Relaxed structures from a DFT study of the gas-phase reaction MoOCl4 + SiH(OSiH3)3 → MoH(OSi(OSiH3)3)Cl4; second reactant: a molecular model of a hydride, surface modeled: silica

They can include metastable forms and fragments. Learned potentials proposed many of the starting structures.

A free molecule (4 Cl, 10 H, 1 Mo, 4 O and 4 Si atoms, singlet), relaxed in ωB97X-D3(BJ):
23
pbc="F F F"
Mo -0.565 -2.124 -0.115
Cl 1.468 -3.141 -0.38
Cl -0.694 -3.125 1.908
Cl -2.313 -0.708 -0.897
Cl -1.254 -3.451 -1.851
H -2.057 -2.622 0.252
O 0.053 -0.56 0.575
Si 0.211 1.083 0.333
O 0.325 1.286 -1.269
Si 0.35 0.253 -2.539
H 0.351 -1.15 -2.009
H 1.625 0.423 -3.273
H -0.819 0.43 -3.42
O -1.034 1.851 0.971
Si -2.488 1.579 1.704
H -3.584 1.799 0.735
H -2.602 2.548 2.82
H -2.528 0.195 2.237
O 1.578 1.53 1.056
Si 3.152 1.076 0.84
H 3.966 2.288 0.589
H 3.234 0.159 -0.329
H 3.626 0.382 2.059

A free molecule (4 Cl, 10 H, 1 Mo, 4 O and 4 Si atoms, singlet), relaxed in ωB97X-V:
23
pbc="F F F"
Mo -0.65 -2.323 0.082
Cl 1.403 -3.281 -0.249
Cl -0.665 -3.082 2.202
Cl -2.354 -0.984 -0.859
Cl -1.32 -3.766 -1.568
H -2.138 -2.82 0.508
O 0.033 -0.699 0.501
Si 0.241 0.95 0.269
O 0.352 1.201 -1.315
Si 0.323 0.473 -2.795
H 0.444 -1 -2.612
H 1.484 0.971 -3.571
H -0.943 0.798 -3.49
O -0.99 1.727 0.93
Si -2.474 1.642 1.645
H -3.529 1.864 0.628
H -2.532 2.705 2.677
H -2.642 0.311 2.283
O 1.607 1.337 1.02
Si 3.233 1.054 0.944
H 3.938 2.356 1.013
H 3.556 0.366 -0.334
H 3.625 0.2 2.091
